Relaxed structures from a DFT study of atomic O adsorbed on Ir(111) precovered with 1.2 (MeCp) per nm²

They can include metastable forms and reference structures, such as a clean host or a free molecule. Learned potentials proposed many of the starting structures, and made any amorphous part.

A slab (C12H14Ir150O), relaxed in rev-vdW-DF2 with the first 100 atoms held:
177
Lattice="13.643 0 0 -6.8215 11.8152 0 0 0 27.5" pbc="T T F"
Ir 1.364 0.788 6
Ir 4.093 0.788 6
Ir 6.821 0.788 6
Ir 9.55 0.788 6
Ir 12.279 0.788 6
Ir 0 3.151 6
Ir 2.729 3.151 6
Ir 5.457 3.151 6
Ir 8.186 3.151 6
Ir 10.914 3.151 6
Ir -1.364 5.514 6
Ir 1.364 5.514 6
Ir 4.093 5.514 6
Ir 6.822 5.514 6
Ir 9.55 5.514 6
Ir -2.729 7.877 6
Ir 0 7.877 6
Ir 2.729 7.877 6
Ir 5.457 7.877 6
Ir 8.186 7.877 6
Ir -4.093 10.24 6
Ir -1.364 10.24 6
Ir 1.364 10.24 6
Ir 4.093 10.24 6
Ir 6.822 10.24 6
Ir 0 0 8.228
Ir 2.729 0 8.228
Ir 5.457 0 8.228
Ir 8.186 0 8.228
Ir 10.914 0 8.228
Ir -1.364 2.363 8.228
Ir 1.364 2.363 8.228
Ir 4.093 2.363 8.228
Ir 6.822 2.363 8.228
Ir 9.55 2.363 8.228
Ir -2.729 4.726 8.228
Ir 0 4.726 8.228
Ir 2.729 4.726 8.228
Ir 5.457 4.726 8.228
Ir 8.186 4.726 8.228
Ir -4.093 7.089 8.228
Ir -1.364 7.089 8.228
Ir 1.364 7.089 8.228
Ir 4.093 7.089 8.228
Ir 6.821 7.089 8.228
Ir -5.457 9.452 8.228
Ir -2.729 9.452 8.228
Ir 0 9.452 8.228
Ir 2.729 9.452 8.228
Ir 5.457 9.452 8.228
Ir 0 1.575 10.456
Ir 2.729 1.575 10.456
Ir 5.457 1.575 10.456
Ir 8.186 1.575 10.456
Ir 10.914 1.575 10.456
Ir -1.364 3.938 10.456
Ir 1.364 3.938 10.456
Ir 4.093 3.938 10.456
Ir 6.822 3.938 10.456
Ir 9.55 3.938 10.456
Ir -2.729 6.301 10.456
Ir 0 6.301 10.456
Ir 2.729 6.301 10.456
Ir 5.457 6.301 10.456
Ir 8.186 6.301 10.456
Ir -4.093 8.665 10.456
Ir -1.364 8.665 10.456
Ir 1.364 8.665 10.456
Ir 4.093 8.665 10.456
Ir 6.821 8.665 10.456
Ir -5.457 11.027 10.456
Ir -2.729 11.027 10.456
Ir 0 11.027 10.456
Ir 2.729 11.027 10.456
Ir 5.457 11.027 10.456
Ir 1.364 0.788 12.684
Ir 4.093 0.788 12.684
Ir 6.821 0.788 12.684
Ir 9.55 0.788 12.684
Ir 12.279 0.788 12.684
Ir 0 3.151 12.684
Ir 2.729 3.151 12.684
Ir 5.457 3.151 12.684
Ir 8.186 3.151 12.684
Ir 10.914 3.151 12.684
Ir -1.364 5.514 12.684
Ir 1.364 5.514 12.684
Ir 4.093 5.514 12.684
Ir 6.822 5.514 12.684
Ir 9.55 5.514 12.684
Ir -2.729 7.877 12.684
Ir 0 7.877 12.684
Ir 2.729 7.877 12.684
Ir 5.457 7.877 12.684
Ir 8.186 7.877 12.684
Ir -4.093 10.24 12.684
Ir -1.364 10.24 12.684
Ir 1.364 10.24 12.684
Ir 4.093 10.24 12.684
Ir 6.822 10.24 12.684
Ir 0.004 0.001 14.894
Ir 5.462 0.001 14.914
Ir 10.911 0.006 14.899
Ir -1.361 2.381 14.91
Ir 1.366 2.363 14.894
Ir 4.113 2.357 14.916
Ir 6.813 2.352 14.91
Ir 9.548 2.372 14.908
Ir -2.725 4.729 14.913
Ir -0.016 4.72 14.904
Ir 2.729 4.722 14.896
Ir 5.465 4.735 14.908
Ir 8.197 4.719 14.908
Ir -4.072 7.085 14.918
Ir -1.378 7.084 14.91
Ir 1.357 7.089 14.9
Ir 4.099 7.089 14.885
Ir 6.826 7.086 14.892
Ir 5.461 9.45 14.888
Ir 8.18 9.442 14.908
Ir -2.722 9.456 14.905
Ir 0.004 9.47 14.917
Ir 2.738 9.45 14.903
Ir -4.079 11.81 14.905
Ir 1.349 11.809 14.91
Ir 10.91 1.539 17.061
Ir 0.021 1.566 17.076
Ir 2.694 1.595 17.058
Ir 8.213 1.586 17.057
Ir 1.382 3.926 17.071
Ir 4.092 3.969 17.075
Ir 6.808 3.968 17.067
Ir 0.034 6.321 17.052
Ir 2.693 6.278 17.079
Ir 5.454 6.271 17.15
Ir 8.189 6.298 17.059
Ir -1.359 8.649 17.061
Ir -4.117 8.677 17.07
Ir 1.399 8.653 17.069
Ir -5.475 11.019 17.075
Ir -2.749 11.014 17.147
Ir 2.758 11.005 17.067
Ir 5.461 11.07 17.08
Ir 9.526 3.923 17.16
Ir 4.064 8.68 17.152
Ir 6.847 8.69 17.15
Ir 5.443 1.596 17.261
Ir -1.345 3.915 17.262
Ir -2.735 6.328 17.269
Ir 0.013 11.011 17.27
O 5.457 7.882 18.425
C 10.028 4.213 19.218
C -2.274 11.277 19.214
C 4.741 0.951 19.257
C 6.141 1.271 19.31
C 11.419 3.643 19.26
C -1.253 4.702 19.306
C 10.245 5.701 19.264
C -1.992 5.996 19.309
C -0.875 10.73 19.264
C 0.08 11.805 19.313
H 3.959 1.601 19.655
H 11.597 2.644 19.664
H -0.258 4.609 19.741
H 9.477 6.359 19.678
H -0.679 9.737 19.674
H 6.543 2.18 19.757
H -1.564 6.895 19.753
H 1.074 11.723 19.755
H -3.373 9.602 20.043
H 8.944 2.557 20.093
H 8.044 4.1 20.08
H -4.27 11.134 20.052
C 9.038 3.647 20.217
C -3.273 10.689 20.191
H -2.946 10.874 21.231
H 9.376 3.85 21.251

A slab (C12H14Ir150O), relaxed in rev-vdW-DF2 with the first 100 atoms held:
177
Lattice="13.643 0 0 -6.8215 11.8152 0 0 0 27.5" pbc="T T F"
Ir 1.364 0.788 6
Ir 4.093 0.788 6
Ir 6.821 0.788 6
Ir 9.55 0.788 6
Ir 12.279 0.788 6
Ir 0 3.151 6
Ir 2.729 3.151 6
Ir 5.457 3.151 6
Ir 8.186 3.151 6
Ir 10.914 3.151 6
Ir -1.364 5.514 6
Ir 1.364 5.514 6
Ir 4.093 5.514 6
Ir 6.822 5.514 6
Ir 9.55 5.514 6
Ir -2.729 7.877 6
Ir 0 7.877 6
Ir 2.729 7.877 6
Ir 5.457 7.877 6
Ir 8.186 7.877 6
Ir -4.093 10.24 6
Ir -1.364 10.24 6
Ir 1.364 10.24 6
Ir 4.093 10.24 6
Ir 6.822 10.24 6
Ir 0 0 8.228
Ir 2.729 0 8.228
Ir 5.457 0 8.228
Ir 8.186 0 8.228
Ir 10.914 0 8.228
Ir -1.364 2.363 8.228
Ir 1.364 2.363 8.228
Ir 4.093 2.363 8.228
Ir 6.822 2.363 8.228
Ir 9.55 2.363 8.228
Ir -2.729 4.726 8.228
Ir 0 4.726 8.228
Ir 2.729 4.726 8.228
Ir 5.457 4.726 8.228
Ir 8.186 4.726 8.228
Ir -4.093 7.089 8.228
Ir -1.364 7.089 8.228
Ir 1.364 7.089 8.228
Ir 4.093 7.089 8.228
Ir 6.821 7.089 8.228
Ir -5.457 9.452 8.228
Ir -2.729 9.452 8.228
Ir 0 9.452 8.228
Ir 2.729 9.452 8.228
Ir 5.457 9.452 8.228
Ir 0 1.575 10.456
Ir 2.729 1.575 10.456
Ir 5.457 1.575 10.456
Ir 8.186 1.575 10.456
Ir 10.914 1.575 10.456
Ir -1.364 3.938 10.456
Ir 1.364 3.938 10.456
Ir 4.093 3.938 10.456
Ir 6.822 3.938 10.456
Ir 9.55 3.938 10.456
Ir -2.729 6.301 10.456
Ir 0 6.301 10.456
Ir 2.729 6.301 10.456
Ir 5.457 6.301 10.456
Ir 8.186 6.301 10.456
Ir -4.093 8.665 10.456
Ir -1.364 8.665 10.456
Ir 1.364 8.665 10.456
Ir 4.093 8.665 10.456
Ir 6.821 8.665 10.456
Ir -5.457 11.027 10.456
Ir -2.729 11.027 10.456
Ir 0 11.027 10.456
Ir 2.729 11.027 10.456
Ir 5.457 11.027 10.456
Ir 1.364 0.788 12.684
Ir 4.093 0.788 12.684
Ir 6.821 0.788 12.684
Ir 9.55 0.788 12.684
Ir 12.279 0.788 12.684
Ir 0 3.151 12.684
Ir 2.729 3.151 12.684
Ir 5.457 3.151 12.684
Ir 8.186 3.151 12.684
Ir 10.914 3.151 12.684
Ir -1.364 5.514 12.684
Ir 1.364 5.514 12.684
Ir 4.093 5.514 12.684
Ir 6.822 5.514 12.684
Ir 9.55 5.514 12.684
Ir -2.729 7.877 12.684
Ir 0 7.877 12.684
Ir 2.729 7.877 12.684
Ir 5.457 7.877 12.684
Ir 8.186 7.877 12.684
Ir -4.093 10.24 12.684
Ir -1.364 10.24 12.684
Ir 1.364 10.24 12.684
Ir 4.093 10.24 12.684
Ir 6.822 10.24 12.684
Ir 13.64 0.002 14.92
Ir -1.351 2.351 14.905
Ir 1.35 2.354 14.909
Ir 4.089 2.358 14.898
Ir 6.82 2.357 14.887
Ir 9.554 2.357 14.896
Ir -2.726 4.726 14.893
Ir 0 4.726 14.893
Ir 2.727 4.725 14.894
Ir 5.457 4.744 14.912
Ir 8.185 4.726 14.89
Ir -4.089 7.096 14.891
Ir -1.366 7.107 14.915
Ir 1.361 7.104 14.908
Ir 4.089 7.095 14.889
Ir 6.821 7.095 14.889
Ir -2.717 9.449 14.911
Ir 2.734 9.448 14.923
Ir 0 9.454 14.916
Ir 5.455 9.467 14.909
Ir 8.172 9.459 14.927
Ir -4.103 11.807 14.913
Ir -1.35 11.803 14.907
Ir 1.353 11.805 14.918
Ir 4.104 11.806 14.914
Ir 10.877 1.608 17.05
Ir -2.743 11.051 17.05
Ir 2.762 1.601 17.062
Ir 5.458 1.598 17.071
Ir 8.184 1.61 17.08
Ir 4.1 3.944 17.078
Ir 6.816 3.947 17.071
Ir 9.544 3.936 17.082
Ir -1.373 3.958 17.067
Ir 1.368 3.957 17.079
Ir -2.747 6.284 17.082
Ir -0.004 6.262 17.06
Ir 2.697 6.267 17.076
Ir 5.451 6.258 17.148
Ir 8.222 6.274 17.073
Ir -4.112 8.643 17.066
Ir 1.392 8.647 17.14
Ir 6.849 8.628 17.115
Ir 4.072 8.663 17.145
Ir 2.743 11.033 17.054
Ir -5.436 11.011 17.16
Ir 0.016 1.615 17.26
Ir -1.384 8.638 17.265
Ir 0 11.062 17.269
Ir 5.44 11.056 17.26
O 5.45 7.856 18.439
C 0.919 8.935 19.208
C -5.954 11.307 19.219
C 12.17 0.06 19.308
C 0.699 0.984 19.258
C -0.695 1.33 19.307
C -0.468 8.36 19.254
C -1.446 9.411 19.31
C 0.691 10.422 19.256
C -0.717 10.71 19.311
C 6.278 10.783 19.265
H 11.17 0.001 19.739
H 1.492 1.622 19.655
H -1.091 2.247 19.744
H -0.638 7.358 19.654
H 6.064 9.792 19.669
H 1.454 11.086 19.669
H -2.432 9.303 19.763
H -1.141 11.61 19.76
H 2.042 7.281 20.05
H 2.913 8.826 20.058
H -4.89 9.625 20.074
H -3.98 11.161 20.091
C 1.923 8.366 20.192
C -4.978 10.713 20.215
H 1.587 8.549 21.23
H -5.32 10.904 21.25

A slab (C12H14Ir150O), relaxed in rev-vdW-DF2 with the first 100 atoms held:
177
Lattice="13.643 0 0 -6.8215 11.8152 0 0 0 27.5" pbc="T T F"
Ir 1.364 0.788 6
Ir 4.093 0.788 6
Ir 6.821 0.788 6
Ir 9.55 0.788 6
Ir 12.279 0.788 6
Ir 0 3.151 6
Ir 2.729 3.151 6
Ir 5.457 3.151 6
Ir 8.186 3.151 6
Ir 10.914 3.151 6
Ir -1.364 5.514 6
Ir 1.364 5.514 6
Ir 4.093 5.514 6
Ir 6.822 5.514 6
Ir 9.55 5.514 6
Ir -2.729 7.877 6
Ir 0 7.877 6
Ir 2.729 7.877 6
Ir 5.457 7.877 6
Ir 8.186 7.877 6
Ir -4.093 10.24 6
Ir -1.364 10.24 6
Ir 1.364 10.24 6
Ir 4.093 10.24 6
Ir 6.822 10.24 6
Ir 0 0 8.228
Ir 2.729 0 8.228
Ir 5.457 0 8.228
Ir 8.186 0 8.228
Ir 10.914 0 8.228
Ir -1.364 2.363 8.228
Ir 1.364 2.363 8.228
Ir 4.093 2.363 8.228
Ir 6.822 2.363 8.228
Ir 9.55 2.363 8.228
Ir -2.729 4.726 8.228
Ir 0 4.726 8.228
Ir 2.729 4.726 8.228
Ir 5.457 4.726 8.228
Ir 8.186 4.726 8.228
Ir -4.093 7.089 8.228
Ir -1.364 7.089 8.228
Ir 1.364 7.089 8.228
Ir 4.093 7.089 8.228
Ir 6.821 7.089 8.228
Ir -5.457 9.452 8.228
Ir -2.729 9.452 8.228
Ir 0 9.452 8.228
Ir 2.729 9.452 8.228
Ir 5.457 9.452 8.228
Ir 0 1.575 10.456
Ir 2.729 1.575 10.456
Ir 5.457 1.575 10.456
Ir 8.186 1.575 10.456
Ir 10.914 1.575 10.456
Ir -1.364 3.938 10.456
Ir 1.364 3.938 10.456
Ir 4.093 3.938 10.456
Ir 6.822 3.938 10.456
Ir 9.55 3.938 10.456
Ir -2.729 6.301 10.456
Ir 0 6.301 10.456
Ir 2.729 6.301 10.456
Ir 5.457 6.301 10.456
Ir 8.186 6.301 10.456
Ir -4.093 8.665 10.456
Ir -1.364 8.665 10.456
Ir 1.364 8.665 10.456
Ir 4.093 8.665 10.456
Ir 6.821 8.665 10.456
Ir -5.457 11.027 10.456
Ir -2.729 11.027 10.456
Ir 0 11.027 10.456
Ir 2.729 11.027 10.456
Ir 5.457 11.027 10.456
Ir 1.364 0.788 12.684
Ir 4.093 0.788 12.684
Ir 6.821 0.788 12.684
Ir 9.55 0.788 12.684
Ir 12.279 0.788 12.684
Ir 0 3.151 12.684
Ir 2.729 3.151 12.684
Ir 5.457 3.151 12.684
Ir 8.186 3.151 12.684
Ir 10.914 3.151 12.684
Ir -1.364 5.514 12.684
Ir 1.364 5.514 12.684
Ir 4.093 5.514 12.684
Ir 6.822 5.514 12.684
Ir 9.55 5.514 12.684
Ir -2.729 7.877 12.684
Ir 0 7.877 12.684
Ir 2.729 7.877 12.684
Ir 5.457 7.877 12.684
Ir 8.186 7.877 12.684
Ir -4.093 10.24 12.684
Ir -1.364 10.24 12.684
Ir 1.364 10.24 12.684
Ir 4.093 10.24 12.684
Ir 6.822 10.24 12.684
Ir 0.004 0.007 14.898
Ir 5.461 0.001 14.916
Ir 10.912 0.002 14.894
Ir -1.361 2.381 14.91
Ir 1.365 2.372 14.904
Ir 4.107 2.359 14.916
Ir 6.806 2.351 14.909
Ir 9.551 2.363 14.893
Ir -2.705 4.72 14.907
Ir 0.001 4.729 14.914
Ir 2.72 4.721 14.906
Ir 5.457 4.735 14.907
Ir 8.188 4.722 14.897
Ir -4.085 7.089 14.899
Ir -1.348 7.083 14.911
Ir 1.347 7.085 14.92
Ir 4.088 7.086 14.892
Ir 6.817 7.091 14.885
Ir 2.734 9.445 14.906
Ir 8.178 9.447 14.903
Ir -2.722 9.459 14.905
Ir 0.003 9.465 14.918
Ir 5.457 9.451 14.888
Ir -4.084 11.814 14.905
Ir 1.342 11.806 14.912
Ir -2.756 6.325 17.05
Ir 0.003 1.542 17.062
Ir 2.701 1.584 17.055
Ir 8.219 1.6 17.052
Ir 10.894 1.565 17.079
Ir 1.39 3.925 17.144
Ir 9.533 3.926 17.066
Ir 4.109 3.965 17.071
Ir 6.822 3.974 17.073
Ir 2.726 6.299 17.062
Ir 8.221 6.281 17.075
Ir -1.368 8.647 17.059
Ir -4.12 8.657 17.071
Ir 1.398 8.678 17.073
Ir 6.855 8.682 17.15
Ir -5.476 11.015 17.073
Ir -2.752 11.016 17.14
Ir 2.757 11.012 17.064
Ir 5.456 11.071 17.08
Ir 5.463 6.271 17.15
Ir 4.069 8.691 17.153
Ir 5.456 1.595 17.269
Ir -1.391 3.919 17.289
Ir -0.001 6.323 17.283
Ir 0.016 11.014 17.296
O 5.457 7.882 18.424
C 0.908 4.218 19.19
C -2.283 11.313 19.19
C 4.749 0.977 19.269
C 6.157 1.258 19.322
C -0.46 3.627 19.278
C 0.693 5.696 19.276
C -0.718 5.969 19.328
C -0.913 10.73 19.285
C -1.455 4.665 19.369
C 0.078 11.772 19.371
H 3.982 1.645 19.663
H -0.62 2.622 19.674
H 1.457 6.362 19.68
H -0.748 9.729 19.691
H 6.584 2.161 19.762
H 1.692 3.783 19.822
H -1.153 6.864 19.778
H -3.073 10.874 19.812
H 8.915 0.585 19.865
H 10.167 5.28 19.866
H 10.48 3.537 20.057
H 1.797 10.657 20.064
C 10.92 4.537 20.169
C 1.346 11.654 20.172
H 7.935 0.004 21.24
H -2.491 4.699 21.238

A slab (C12H14Ir150O), relaxed in rev-vdW-DF2 with the first 100 atoms held:
177
Lattice="13.643 0 0 -6.8215 11.8152 0 0 0 27.5" pbc="T T F"
Ir 1.364 0.788 6
Ir 4.093 0.788 6
Ir 6.821 0.788 6
Ir 9.55 0.788 6
Ir 12.279 0.788 6
Ir 0 3.151 6
Ir 2.729 3.151 6
Ir 5.457 3.151 6
Ir 8.186 3.151 6
Ir 10.914 3.151 6
Ir -1.364 5.514 6
Ir 1.364 5.514 6
Ir 4.093 5.514 6
Ir 6.822 5.514 6
Ir 9.55 5.514 6
Ir -2.729 7.877 6
Ir 0 7.877 6
Ir 2.729 7.877 6
Ir 5.457 7.877 6
Ir 8.186 7.877 6
Ir -4.093 10.24 6
Ir -1.364 10.24 6
Ir 1.364 10.24 6
Ir 4.093 10.24 6
Ir 6.822 10.24 6
Ir 0 0 8.228
Ir 2.729 0 8.228
Ir 5.457 0 8.228
Ir 8.186 0 8.228
Ir 10.914 0 8.228
Ir -1.364 2.363 8.228
Ir 1.364 2.363 8.228
Ir 4.093 2.363 8.228
Ir 6.822 2.363 8.228
Ir 9.55 2.363 8.228
Ir -2.729 4.726 8.228
Ir 0 4.726 8.228
Ir 2.729 4.726 8.228
Ir 5.457 4.726 8.228
Ir 8.186 4.726 8.228
Ir -4.093 7.089 8.228
Ir -1.364 7.089 8.228
Ir 1.364 7.089 8.228
Ir 4.093 7.089 8.228
Ir 6.821 7.089 8.228
Ir -5.457 9.452 8.228
Ir -2.729 9.452 8.228
Ir 0 9.452 8.228
Ir 2.729 9.452 8.228
Ir 5.457 9.452 8.228
Ir 0 1.575 10.456
Ir 2.729 1.575 10.456
Ir 5.457 1.575 10.456
Ir 8.186 1.575 10.456
Ir 10.914 1.575 10.456
Ir -1.364 3.938 10.456
Ir 1.364 3.938 10.456
Ir 4.093 3.938 10.456
Ir 6.822 3.938 10.456
Ir 9.55 3.938 10.456
Ir -2.729 6.301 10.456
Ir 0 6.301 10.456
Ir 2.729 6.301 10.456
Ir 5.457 6.301 10.456
Ir 8.186 6.301 10.456
Ir -4.093 8.665 10.456
Ir -1.364 8.665 10.456
Ir 1.364 8.665 10.456
Ir 4.093 8.665 10.456
Ir 6.821 8.665 10.456
Ir -5.457 11.027 10.456
Ir -2.729 11.027 10.456
Ir 0 11.027 10.456
Ir 2.729 11.027 10.456
Ir 5.457 11.027 10.456
Ir 1.364 0.788 12.684
Ir 4.093 0.788 12.684
Ir 6.821 0.788 12.684
Ir 9.55 0.788 12.684
Ir 12.279 0.788 12.684
Ir 0 3.151 12.684
Ir 2.729 3.151 12.684
Ir 5.457 3.151 12.684
Ir 8.186 3.151 12.684
Ir 10.914 3.151 12.684
Ir -1.364 5.514 12.684
Ir 1.364 5.514 12.684
Ir 4.093 5.514 12.684
Ir 6.822 5.514 12.684
Ir 9.55 5.514 12.684
Ir -2.729 7.877 12.684
Ir 0 7.877 12.684
Ir 2.729 7.877 12.684
Ir 5.457 7.877 12.684
Ir 8.186 7.877 12.684
Ir -4.093 10.24 12.684
Ir -1.364 10.24 12.684
Ir 1.364 10.24 12.684
Ir 4.093 10.24 12.684
Ir 6.822 10.24 12.684
Ir 0.008 0.003 14.889
Ir 2.727 0.012 14.916
Ir 5.454 0.003 14.901
Ir 10.913 0 14.893
Ir -1.361 2.369 14.895
Ir 1.381 2.356 14.91
Ir 4.091 2.365 14.917
Ir 6.805 2.362 14.907
Ir 9.548 2.366 14.892
Ir -2.73 4.744 14.91
Ir 0.001 4.736 14.908
Ir 2.741 4.715 14.911
Ir 5.442 4.733 14.936
Ir 8.185 4.726 14.896
Ir -4.076 7.085 14.908
Ir -1.368 7.093 14.915
Ir 1.354 7.085 14.908
Ir 4.091 7.083 14.89
Ir 6.822 7.088 14.891
Ir -2.718 9.448 14.913
Ir -0.017 9.445 14.917
Ir 2.736 9.441 14.914
Ir 5.457 9.45 14.885
Ir 8.179 9.441 14.915
Ir 1.36 11.813 14.893
Ir 1.336 3.946 17.049
Ir -4.139 8.681 17.049
Ir -0.024 1.567 17.073
Ir 8.201 1.572 17.081
Ir 10.908 1.574 17.083
Ir -1.369 3.898 17.058
Ir 9.533 3.918 17.079
Ir 6.848 3.967 17.056
Ir 2.702 6.297 17.068
Ir 5.467 6.302 17.144
Ir 8.205 6.273 17.071
Ir 1.407 8.683 17.061
Ir -5.486 11.014 17.077
Ir -2.725 11.018 17.053
Ir 0.011 11.047 17.073
Ir 2.739 11.028 17.072
Ir 5.454 11.075 17.076
Ir 5.486 1.551 17.151
Ir 0.022 6.287 17.162
Ir 4.064 8.691 17.154
Ir 6.842 8.691 17.152
Ir 2.703 1.554 17.27
Ir 4.105 3.962 17.258
Ir -2.744 6.28 17.263
Ir -1.357 8.69 17.267
O 5.451 7.901 18.441
C 4.996 1.825 19.212
C -0.48 6.58 19.218
C 3.597 1.274 19.26
C 2.64 2.346 19.312
C 4.796 3.313 19.255
C 3.397 3.63 19.31
C -1.874 6.016 19.262
C -2.84 7.08 19.308
C -0.69 8.069 19.26
C -2.096 8.37 19.307
H 3.404 0.281 19.672
H 5.575 3.966 19.654
H -2.057 5.02 19.67
H -3.835 6.991 19.744
H 0.082 8.723 19.671
H 1.648 2.261 19.758
H 2.994 4.538 19.758
H -2.519 9.272 19.75
H 6.095 0.156 20.052
H 6.989 1.688 20.055
H 0.6 4.92 20.088
H 1.504 6.459 20.077
C 5.993 1.243 20.194
C 0.509 6.009 20.215
H 5.665 1.434 21.233
H 0.173 6.213 21.249

A slab (C12H14Ir150), relaxed in rev-vdW-DF2 with the first 100 atoms held:
176
Lattice="13.643 0 0 -6.8215 11.8152 0 0 0 27.5" pbc="T T F"
Ir 1.364 0.788 6
Ir 4.093 0.788 6
Ir 6.821 0.788 6
Ir 9.55 0.788 6
Ir 12.279 0.788 6
Ir 0 3.151 6
Ir 2.729 3.151 6
Ir 5.457 3.151 6
Ir 8.186 3.151 6
Ir 10.914 3.151 6
Ir -1.364 5.514 6
Ir 1.364 5.514 6
Ir 4.093 5.514 6
Ir 6.822 5.514 6
Ir 9.55 5.514 6
Ir -2.729 7.877 6
Ir 0 7.877 6
Ir 2.729 7.877 6
Ir 5.457 7.877 6
Ir 8.186 7.877 6
Ir -4.093 10.24 6
Ir -1.364 10.24 6
Ir 1.364 10.24 6
Ir 4.093 10.24 6
Ir 6.822 10.24 6
Ir 0 0 8.228
Ir 2.729 0 8.228
Ir 5.457 0 8.228
Ir 8.186 0 8.228
Ir 10.914 0 8.228
Ir -1.364 2.363 8.228
Ir 1.364 2.363 8.228
Ir 4.093 2.363 8.228
Ir 6.822 2.363 8.228
Ir 9.55 2.363 8.228
Ir -2.729 4.726 8.228
Ir 0 4.726 8.228
Ir 2.729 4.726 8.228
Ir 5.457 4.726 8.228
Ir 8.186 4.726 8.228
Ir -4.093 7.089 8.228
Ir -1.364 7.089 8.228
Ir 1.364 7.089 8.228
Ir 4.093 7.089 8.228
Ir 6.821 7.089 8.228
Ir -5.457 9.452 8.228
Ir -2.729 9.452 8.228
Ir 0 9.452 8.228
Ir 2.729 9.452 8.228
Ir 5.457 9.452 8.228
Ir 0 1.575 10.456
Ir 2.729 1.575 10.456
Ir 5.457 1.575 10.456
Ir 8.186 1.575 10.456
Ir 10.914 1.575 10.456
Ir -1.364 3.938 10.456
Ir 1.364 3.938 10.456
Ir 4.093 3.938 10.456
Ir 6.822 3.938 10.456
Ir 9.55 3.938 10.456
Ir -2.729 6.301 10.456
Ir 0 6.301 10.456
Ir 2.729 6.301 10.456
Ir 5.457 6.301 10.456
Ir 8.186 6.301 10.456
Ir -4.093 8.665 10.456
Ir -1.364 8.665 10.456
Ir 1.364 8.665 10.456
Ir 4.093 8.665 10.456
Ir 6.821 8.665 10.456
Ir -5.457 11.027 10.456
Ir -2.729 11.027 10.456
Ir 0 11.027 10.456
Ir 2.729 11.027 10.456
Ir 5.457 11.027 10.456
Ir 1.364 0.788 12.684
Ir 4.093 0.788 12.684
Ir 6.821 0.788 12.684
Ir 9.55 0.788 12.684
Ir 12.279 0.788 12.684
Ir 0 3.151 12.684
Ir 2.729 3.151 12.684
Ir 5.457 3.151 12.684
Ir 8.186 3.151 12.684
Ir 10.914 3.151 12.684
Ir -1.364 5.514 12.684
Ir 1.364 5.514 12.684
Ir 4.093 5.514 12.684
Ir 6.822 5.514 12.684
Ir 9.55 5.514 12.684
Ir -2.729 7.877 12.684
Ir 0 7.877 12.684
Ir 2.729 7.877 12.684
Ir 5.457 7.877 12.684
Ir 8.186 7.877 12.684
Ir -4.093 10.24 12.684
Ir -1.364 10.24 12.684
Ir 1.364 10.24 12.684
Ir 4.093 10.24 12.684
Ir 6.822 10.24 12.684
Ir 13.639 0.001 14.917
Ir -1.351 2.351 14.908
Ir 1.349 2.355 14.913
Ir 4.089 2.357 14.9
Ir 6.821 2.356 14.889
Ir 9.555 2.357 14.901
Ir -2.725 4.724 14.897
Ir 0 4.725 14.898
Ir 2.725 4.725 14.895
Ir 5.456 4.725 14.893
Ir 8.187 4.727 14.89
Ir -4.089 7.095 14.892
Ir -1.365 7.106 14.919
Ir 1.36 7.102 14.908
Ir 4.091 7.093 14.894
Ir 6.821 7.097 14.899
Ir -2.713 9.448 14.913
Ir -5.457 9.465 14.911
Ir -0.002 9.454 14.917
Ir 2.723 9.454 14.907
Ir 5.454 9.472 14.918
Ir -4.101 11.81 14.912
Ir -1.351 11.804 14.911
Ir 1.351 11.808 14.919
Ir 4.104 11.807 14.915
Ir 2.763 1.6 17.062
Ir 5.457 1.606 17.073
Ir 8.183 1.608 17.08
Ir 10.88 1.604 17.053
Ir 4.099 3.945 17.084
Ir 6.821 3.943 17.078
Ir 9.542 3.944 17.083
Ir -1.372 3.958 17.072
Ir 1.371 3.962 17.081
Ir -2.753 6.283 17.083
Ir 0 6.263 17.061
Ir 2.74 6.291 17.079
Ir 5.456 6.292 17.078
Ir 8.181 6.296 17.079
Ir -4.108 8.642 17.07
Ir 4.088 8.64 17.076
Ir 6.823 8.62 17.067
Ir -2.749 11.046 17.051
Ir 2.738 11.038 17.057
Ir 1.391 8.649 17.152
Ir -5.432 11.012 17.161
Ir 0.009 1.606 17.26
Ir -1.384 8.639 17.266
Ir 5.436 11.006 17.266
Ir 0.006 11.058 17.272
C 0.913 8.935 19.213
C -5.939 11.304 19.217
C 0.677 0.978 19.259
C -0.726 1.286 19.305
C -0.474 8.36 19.258
C -1.451 9.413 19.311
C 0.689 10.421 19.261
C -0.719 10.712 19.312
C 6.309 10.745 19.26
C 5.348 11.813 19.306
H 1.451 1.633 19.666
H -1.144 2.194 19.742
H -0.646 7.359 19.66
H 6.127 9.749 19.672
H 1.451 11.085 19.676
H -2.436 9.308 19.763
H -1.143 11.613 19.758
H 4.356 11.73 19.751
H 2.033 7.28 20.058
H 2.91 8.824 20.052
H -4.843 9.646 20.077
H -3.963 11.2 20.092
C 1.919 8.366 20.195
C -4.952 10.732 20.215
H 1.59 8.557 21.234
H -5.298 10.92 21.249
